Relaxed structures: I-4 Ni3P(110) on Fm-3m RbBr(100)

5 cells of Ni3P(110) on 6 of RbBr(100), with [1-1-1] along [001]; the film is strained by +4.0% and +0.4% in the plane and −1.7% along its normal. The learned potential PET-MAD placed the film on the substrate, for up to three pairs of terminations. DFT then relaxed up to 6 Å on each side of the interface, with the rest of the substrate held and the rest of the film rigid, and the same atoms of each slab alone.

The interface (36 Br, 120 Ni, 40 P and 36 Rb atoms), relaxed in r2SCAN+rVV10:
232
Lattice="4.8483 4.8483 0 -14.5449 14.5449 0 0 0 44.8" pbc="T T F"
Rb -2.424 2.425 7.161
Rb 2.424 2.425 7.161
Br -0.001 4.847 7.161
Br 4.847 4.847 7.161
Rb -7.272 7.273 7.161
Rb -2.424 7.273 7.161
Br -4.849 9.696 7.161
Br -0.001 9.696 7.161
Rb -12.121 12.121 7.161
Rb -7.272 12.121 7.161
Br -9.698 14.544 7.161
Br -4.849 14.544 7.161
Rb 0.011 0.009 10.575
Br 2.419 2.424 10.583
Rb -4.837 4.857 10.575
Rb 0.011 4.857 10.575
Br -2.429 7.272 10.583
Br 2.419 7.273 10.583
Rb -9.685 9.705 10.575
Rb -4.837 9.705 10.575
Br -7.277 12.121 10.583
Br -2.429 12.121 10.583
Rb -9.685 14.554 10.575
Br -7.277 16.969 10.583
Br 0 0 14.015
Rb -2.424 2.424 14.015
Rb 2.424 2.424 14.015
Br -4.848 4.848 14.015
Br 0 4.848 14.015
Rb -7.272 7.272 14.015
Rb -2.424 7.272 14.015
Br -9.697 9.697 14.015
Br -4.848 9.697 14.015
Rb -12.121 12.121 14.015
Rb -7.272 12.121 14.015
Br -9.697 14.545 14.015
Rb 0 0 17.443
Br -2.424 2.424 17.443
Br 2.424 2.424 17.443
Rb -4.848 4.848 17.443
Rb 0 4.848 17.443
Br -7.272 7.272 17.443
Br -2.424 7.272 17.443
Rb -9.697 9.697 17.443
Rb -4.848 9.697 17.443
Br -12.121 12.121 17.443
Br -7.272 12.121 17.443
Rb -9.697 14.545 17.443
Rb -2.367 2.374 20.784
Br 0.001 4.849 20.848
Br -0.077 9.562 20.825
Br -9.672 14.547 20.801
Br -14.305 14.645 20.827
Rb -11.942 17.128 20.843
Rb -2.534 7.158 20.933
Br -4.958 9.557 20.901
Br -9.586 9.704 20.88
Rb -2.516 11.965 20.878
Rb -12.046 12.072 20.889
Rb -7.197 12.159 20.873
Br 2.539 7.118 24.064
Rb -9.634 14.525 24.13
Rb 0.138 4.721 24.229
Rb -0.164 9.265 24.162
Rb -13.979 14.843 24.201
Rb -5.253 9.427 24.34
Rb -9.38 9.733 24.324
Br -2.706 11.64 24.318
Br -7.1 12.388 24.3
Br -11.446 17.366 24.253
Br -7.046 16.692 24.383
Br -2.869 7.053 24.603
Ni -3.066 11.214 26.932
Ni -7.053 13.039 26.949
Ni -6.925 15.839 26.904
Ni -10.812 17.672 26.943
Ni -3.835 7.159 26.957
Ni -0.325 2.379 27.244
Ni -11.032 14.966 27.235
Ni -4.142 4.381 27.254
Ni -0.035 5.13 27.295
P -5.681 6.007 27.311
Ni 1.974 6.837 27.328
Ni -7.754 9.05 27.273
P -4.761 12.745 27.344
P -8.716 14.636 27.318
P 1.916 2.001 27.37
P -1.88 4.013 27.384
Ni -1.819 8.815 27.355
Ni -5.727 10.722 27.427
Ni -9.692 12.639 27.407
Ni -13.599 14.541 27.424
P 3.586 5.236 27.571
P -0.214 7.258 27.642
P -3.997 9.287 27.65
P -7.969 11.149 27.681
P -11.937 13.022 27.652
Ni -9.883 10.018 28.015
Ni -2.076 6.118 28.143
Ni -5.81 8.081 28.128
Ni -8.938 16.724 28.082
Ni 1.815 4.072 28.17
Ni -2.165 10.509 29.087
Ni -6.072 12.473 29.112
Ni -7.387 14.568 29.098
Ni 0.741 1.648 29.232
Ni -3.113 3.592 29.201
Ni -4.439 5.902 29.207
Ni -3.475 12.575 29.226
Ni -9.915 14.308 29.197
Ni -11.257 16.501 29.198
Ni -0.549 3.834 29.289
Ni -3.346 8.072 29.44
Ni -11.15 11.892 29.438
Ni -10.18 18.676 29.433
Ni 0.515 6.1 29.507
Ni 3.066 6.263 29.534
Ni -7.218 9.979 29.516
Ni -0.803 8.263 29.588
Ni -4.696 10.197 29.617
Ni -8.584 12.112 29.597
Ni -12.433 14.053 29.591
Ni 1.771 3.908 30.545
Ni -2.113 5.857 30.521
Ni -5.999 7.781 30.512
Ni -5.022 14.562 30.452
Ni -8.896 16.508 30.495
P -0.966 10.381 30.829
P -4.854 12.311 30.839
P -1.919 3.643 30.898
P -8.658 14.283 30.851
P -12.554 16.23 30.887
P 3.496 5.018 31.313
P -0.395 6.96 31.339
P -4.28 8.88 31.332
P -8.177 10.814 31.341
P -12.032 12.757 31.328
Ni -0.217 2.276 31.424
Ni -4.08 4.221 31.422
Ni -3.093 10.985 31.41
Ni -6.978 12.925 31.415
Ni -10.848 14.88 31.424
Ni 1.816 6.562 31.724
Ni -4.071 6.709 31.741
Ni -2.088 8.49 31.732
Ni -7.956 8.63 31.736
Ni -5.978 10.426 31.749
Ni -9.851 12.38 31.73
Ni -13.712 14.316 31.727
Ni -6.952 15.428 31.732
Ni -10.83 17.384 31.748
Ni -0.174 4.779 31.763
Ni -2.105 3.631 33.034
Ni -1.136 10.418 33.034
Ni -5.014 12.358 33.034
Ni -8.893 14.297 33.034
Ni -12.772 16.236 33.034
Ni 2.046 4.352 33.108
Ni -1.832 6.291 33.108
Ni -5.711 8.23 33.108
Ni -9.589 10.17 33.108
Ni -8.62 16.957 33.108
Ni -0.804 1.009 33.396
Ni 0.166 7.796 33.396
Ni -3.713 9.736 33.396
Ni -7.591 11.675 33.396
Ni -11.47 13.614 33.396
P 0.148 3.223 33.468
P -3.73 5.163 33.468
P -2.761 11.95 33.468
P -6.639 13.89 33.468
P -10.518 15.829 33.468
P 1.958 6.446 33.968
P -1.921 8.385 33.968
P -5.799 10.325 33.968
P -9.678 12.264 33.968
P -13.556 14.203 33.968
Ni 0.029 5.263 34.304
Ni -3.85 7.202 34.304
Ni -7.728 9.142 34.304
Ni -6.759 15.929 34.304
Ni -10.637 17.868 34.304
Ni -1.165 2.762 35.203
Ni -0.196 9.55 35.203
Ni -4.074 11.489 35.203
Ni -7.953 13.428 35.203
Ni -11.832 15.368 35.203
Ni 1.333 2.969 35.341
Ni -2.545 4.908 35.341
Ni -6.424 6.848 35.341
Ni -5.455 13.635 35.341
Ni -9.333 15.575 35.341
Ni 2.462 5.161 35.605
Ni -1.417 7.1 35.605
Ni -5.296 9.039 35.605
Ni -9.174 10.978 35.605
Ni -8.205 17.766 35.605
Ni 0.132 0.553 35.655
Ni 1.101 7.34 35.655
Ni -2.777 9.28 35.655
Ni -6.656 11.219 35.655
Ni -10.535 13.158 35.655
Ni -0.21 5.04 36.685
Ni -4.088 6.98 36.685
Ni -7.967 8.919 36.685
Ni -6.997 15.707 36.685
Ni -10.876 17.646 36.685
P -0.039 2.87 37.179
P -3.918 4.809 37.179
P -2.948 11.597 37.179
P -6.827 13.536 37.179
P -10.705 15.475 37.179
Ni -2.245 3.3 37.437
Ni -1.275 10.088 37.437
Ni -5.154 12.027 37.437
Ni -9.032 13.966 37.437
Ni -12.911 15.906 37.437
P 1.554 6.16 37.511
P -2.324 8.099 37.511
P -6.203 10.039 37.511
P -10.081 11.978 37.511
P -9.112 18.766 37.511
Ni 1.755 4.001 37.656
Ni 3.776 5.825 37.661
Ni -2.124 5.941 37.656
Ni -0.103 7.764 37.661
Ni -6.002 7.88 37.656
Ni -3.981 9.703 37.661
Ni -7.86 11.642 37.661
Ni -11.739 13.582 37.661
Ni -5.033 14.667 37.656
Ni -8.911 16.607 37.656

The strained slab of I-4 Ni3P(110) alone (120 Ni and 40 P atoms), relaxed in r2SCAN+rVV10:
160
Lattice="4.8483 4.8483 0 -14.5449 14.5449 0 0 0 24" pbc="T T F"
Ni -0.311 2.409 6.77
Ni -4.19 4.349 6.77
Ni -0.059 5.129 6.756
Ni -3.937 7.069 6.757
Ni -7.816 9.008 6.756
Ni -3.22 11.136 6.77
Ni -7.099 13.075 6.77
Ni -10.978 15.014 6.77
Ni -6.847 15.795 6.756
Ni -10.725 17.734 6.756
P 1.968 2.057 6.89
P -1.91 3.996 6.89
P -5.789 5.936 6.89
P -4.819 12.723 6.889
P -8.698 14.662 6.889
Ni 1.959 6.834 6.97
Ni -1.92 8.774 6.97
Ni -5.798 10.713 6.971
Ni -9.677 12.652 6.97
Ni -13.556 14.591 6.97
P 3.618 5.3 7.189
P -0.26 7.24 7.189
P -4.139 9.179 7.189
P -8.018 11.118 7.189
P -11.896 13.057 7.189
Ni 1.796 4.13 7.707
Ni -2.082 6.07 7.707
Ni -5.961 8.009 7.707
Ni -9.839 9.948 7.707
Ni -8.87 16.735 7.707
Ni 0.759 1.709 8.759
Ni -3.119 3.649 8.759
Ni -0.572 3.871 8.815
Ni -4.451 5.81 8.815
Ni -2.15 10.437 8.759
Ni -6.029 12.377 8.759
Ni -3.482 12.598 8.815
Ni -9.907 14.315 8.759
Ni -7.361 14.537 8.815
Ni -11.239 16.476 8.815
Ni 0.513 6.088 9.047
Ni -3.366 8.028 9.046
Ni -7.244 9.967 9.047
Ni -11.123 11.906 9.047
Ni -10.153 18.694 9.047
Ni 3.073 6.289 9.158
Ni -0.806 8.228 9.158
Ni -4.685 10.168 9.158
Ni -8.563 12.107 9.157
Ni -12.442 14.046 9.157
Ni 1.767 3.885 10.098
Ni -2.111 5.824 10.099
Ni -5.99 7.763 10.098
Ni -5.02 14.551 10.099
Ni -8.899 16.491 10.099
P -1.913 3.587 10.457
P -0.943 10.375 10.456
P -4.822 12.314 10.457
P -8.701 14.254 10.457
P -12.579 16.194 10.457
P 3.483 4.988 10.907
P -0.396 6.927 10.907
P -4.274 8.866 10.907
P -8.153 10.806 10.907
P -12.031 12.745 10.907
Ni -0.198 2.242 11.009
Ni -4.077 4.182 11.009
Ni -3.107 10.969 11.009
Ni -6.986 12.909 11.009
Ni -10.864 14.848 11.009
Ni -0.179 4.745 11.335
Ni 1.796 6.527 11.316
Ni -4.058 6.684 11.335
Ni -2.082 8.466 11.317
Ni -7.936 8.623 11.336
Ni -5.961 10.405 11.317
Ni -9.839 12.344 11.316
Ni -13.718 14.284 11.316
Ni -6.966 15.411 11.336
Ni -10.845 17.35 11.335
Ni -2.106 3.599 12.621
Ni -1.137 10.387 12.621
Ni -5.015 12.326 12.621
Ni -8.894 14.266 12.621
Ni -12.773 16.205 12.621
Ni 2.046 4.321 12.695
Ni -1.833 6.26 12.695
Ni -5.712 8.199 12.695
Ni -9.59 10.138 12.695
Ni -8.621 16.926 12.695
Ni -0.805 0.977 12.983
Ni 0.165 7.765 12.983
Ni -3.714 9.704 12.983
Ni -7.592 11.644 12.983
Ni -11.471 13.583 12.983
P 0.147 3.192 13.054
P -3.731 5.131 13.054
P -2.762 11.919 13.054
P -6.64 13.858 13.054
P -10.519 15.798 13.054
P 1.957 6.415 13.554
P -1.921 8.354 13.554
P -5.8 10.293 13.554
P -9.679 12.233 13.554
P -13.557 14.172 13.554
Ni 0.028 5.231 13.89
Ni -3.851 7.171 13.89
Ni -7.729 9.11 13.89
Ni -6.76 15.898 13.89
Ni -10.638 17.837 13.89
Ni -1.166 2.731 14.79
Ni -0.197 9.518 14.79
Ni -4.075 11.458 14.79
Ni -7.954 13.397 14.79
Ni -11.832 15.336 14.79
Ni 1.332 2.938 14.928
Ni -2.546 4.877 14.928
Ni -6.425 6.816 14.928
Ni -5.455 13.604 14.928
Ni -9.334 15.543 14.928
Ni 0.131 0.521 15.242
Ni 2.461 5.129 15.191
Ni -1.418 7.069 15.191
Ni 1.1 7.309 15.242
Ni -5.297 9.008 15.191
Ni -2.778 9.248 15.242
Ni -9.175 10.947 15.191
Ni -6.657 11.188 15.242
Ni -10.536 13.127 15.242
Ni -8.206 17.735 15.191
Ni -0.211 5.009 16.272
Ni -4.089 6.949 16.272
Ni -7.968 8.888 16.272
Ni -6.998 15.675 16.272
Ni -10.877 17.615 16.272
P -0.04 2.838 16.765
P -3.918 4.778 16.765
P -2.949 11.565 16.765
P -6.827 13.505 16.765
P -10.706 15.444 16.765
Ni -2.246 3.269 17.024
Ni -1.276 10.056 17.024
Ni -5.155 11.996 17.024
Ni -9.033 13.935 17.024
Ni -12.912 15.874 17.024
P 1.554 6.129 17.098
P -2.325 8.068 17.098
P -6.204 10.007 17.098
P -10.082 11.947 17.098
P -9.113 18.734 17.098
Ni 1.754 3.97 17.243
Ni 3.775 5.793 17.247
Ni -2.125 5.909 17.243
Ni -0.104 7.733 17.247
Ni -6.003 7.848 17.243
Ni -3.982 9.672 17.247
Ni -7.861 11.611 17.247
Ni -11.74 13.55 17.247
Ni -5.034 14.636 17.243
Ni -8.912 16.575 17.243
